Relaxed structures from a DFT study of the aqueous cleavage of the Si-N bond of Si(OH)3-NH2 (a cluster model of silicon nitride) by OH⁻; 1 further explicit water

They can include metastable forms and fragments. Learned potentials proposed many of the starting structures.

The reactants' complex (8 H, 1 N, 5 O and 1 Si atoms, charge -1, singlet), relaxed in B3LYP-D4 in a continuum of water:
15
pbc="F F F"
O -0.038 -2.573 1.247
Si 0.008 -1.022 0.626
O -0.931 -0.17 1.721
O 1.466 -0.448 0.42
N -0.913 -1.033 -0.851
O 1.682 2.008 -0.399
O -0.844 1.722 -1.626
H 0.539 -2.746 2.005
H -0.975 0.786 1.578
H 1.615 1.053 -0.048
H -0.474 -1.501 -1.645
H -1.878 -1.359 -0.783
H 1.656 2.571 0.388
H -0.942 0.762 -1.398
H 0.028 1.951 -1.234

The products' complex (8 H, 1 N, 5 O and 1 Si atoms, charge -1, singlet), relaxed in B3LYP-D4 in a continuum of water:
15
pbc="F F F"
O 2.223 0.042 -0.374
Si 1.189 -0.062 0.945
O 0.363 1.26 1.196
O 0.332 -1.439 0.644
N -1.532 -1.032 -1.3
O 2.122 -0.406 2.289
O -1.421 2.047 -0.54
H 2.703 0.879 -0.452
H -1.676 -0.018 -1.236
H -0.362 -1.353 -0.086
H -2.443 -1.478 -1.171
H -1.237 -1.237 -2.258
H 2.691 -1.186 2.225
H -2.216 2.246 -0.025
H -0.737 1.737 0.144

An intermediate (8 H, 1 N, 5 O and 1 Si atoms, charge -1, singlet), relaxed in B3LYP-D4 in a continuum of water:
15
pbc="F F F"
O -0.413 -1.896 0.034
Si 0.206 -0.352 0.67
O -1.39 0.109 1.062
O 1.187 -1.239 1.748
N 0.805 0.127 -0.923
O 0.771 1.161 1.418
O -1.344 1.376 -2.203
H -1.155 -1.778 -0.573
H -1.414 0.988 1.464
H 1.105 -2.192 1.599
H 1.043 -0.622 -1.572
H 1.52 0.852 -0.96
H 1.731 1.187 1.528
H -2.07 1.354 -1.563
H -0.583 0.925 -1.729

An intermediate (8 H, 1 N, 5 O and 1 Si atoms, charge -1, singlet), relaxed in B3LYP-D4 in a continuum of water:
15
pbc="F F F"
O 1.451 -1.29 -0.411
Si 0.045 -0.381 -0.167
O 0.05 0.917 0.875
O -1.413 -1.13 -0.584
N -0.118 -1.508 1.506
O 0.284 3.01 -0.629
O 0.188 0.523 -1.632
H 1.91 -1.006 -1.214
H 0.117 1.808 0.374
H -1.734 -0.81 -1.439
H 0.674 -1.358 2.137
H -0.964 -1.276 2.033
H -0.543 3.507 -0.708
H 0.209 1.503 -1.445
H -0.156 -2.51 1.304

An intermediate (8 H, 1 N, 5 O and 1 Si atoms, charge -1, singlet), relaxed in B3LYP-D4 in a continuum of water:
15
pbc="F F F"
O 0.812 -0.768 -1.472
Si 0.31 0.537 -0.499
O -1.163 0.58 0.137
O 0.069 1.616 -1.883
N 0.932 -0.744 1.038
O 1.587 1.489 0.101
O -2.236 -1.326 1.457
H 0.707 -0.548 -2.409
H -1.799 -0.562 0.916
H -0.873 1.801 -1.998
H 0.801 -0.3 1.949
H 0.376 -1.602 1.046
H 1.663 2.31 -0.405
H -3.102 -1.461 1.048
H 1.915 -1.019 0.974
